Zr5TaRu8AlGa (P2/m)

Zr5TaRu8AlGa was derived from Zr3Ru4Ga (R-3m; itself a constructed crystal) by replacing 16.7% of the Zr by Ta in an ordered pattern, then replacing 50% of the Ga by Al in an ordered pattern.

Method
r2SCAN: meta-GGA DFT (our DFT code), gave the structure
HSE06: hybrid DFT (our DFT code), relaxed for itself
PBEsol: plane-wave DFT (our DFT code), relaxed for itself
PET-OMat-S: machine-learned potential, relaxed for itself

Computing times, on virtual CPUs of a shared AMD EPYC server
Method | k-points | One run
r2SCAN (our DFT code) | 7×5×5 | 98 s on 2 CPUs
r2SCAN (VASP) | 7×5×5 | not given
PBEsol (our DFT code) | 7×5×5 | 1.9 min on 1 CPU
MGGAC (VASP) | 7×5×5 | not given
r2SCAN (our DFT code, second run) | 7×5×5 | 48 s on 2 CPUs
HSE06 (our DFT code) | 7×5×5 | 1.8 min on 12 CPUs
PET-OMat-S | n/a | under 1 s on 1 CPU
One run is the wall time to compute the 16-atom cell from scratch, at fixed geometry with those k-points, plus any analysis of its bands, orbitals and charges, which differs between methods.

HSE06 tends to make a metal's bands too wide and its moments too large, so a GGA is often nearer to measurement. The density of states is a broadened average over interpolated bands, and can be 20% or more from the value at the Fermi level itself.

Structure
Monoclinic, P2/m (No. 10), with a = 7.802 Å, b = 4.501 Å, c = 7.805 Å, β = 109.5°
Al 1f (0, 1/2, 1/2)
Ga 1g (1/2, 0, 1/2)
Ta 1a (0, 0, 0)
Zr 1e (1/2, 1/2, 0), 2m (0.245, 0, 0.735), 2n (0.255, 1/2, 0.265)
Ru 2m (0.120, 0, 0.366), 2n (0.626, 1/2, 0.371), 2n (0.120, 1/2, 0.878), 2m (0.368, 0, 0.122)

Properties
Property | r2SCAN | HSE06 | PBEsol | PET-OMat-S
Formation energy (eV/atom) | −0.724 | −0.896 | −0.634 | −0.640
Volume per atom (Å³) | 16.15 | 15.98 | 15.84 | 16.36
Bulk modulus (GPa) | n/a | n/a | n/a | 189
Density of states within 0.4 eV of E_F (states/eV per atom) | 0.26 | 0.21 | 0.28 | n/a

It has no band gap in r2SCAN. It has none in HSE06 either.

Stability
At 0 K, PBEsol finds no imaginary vibration at the zone centre.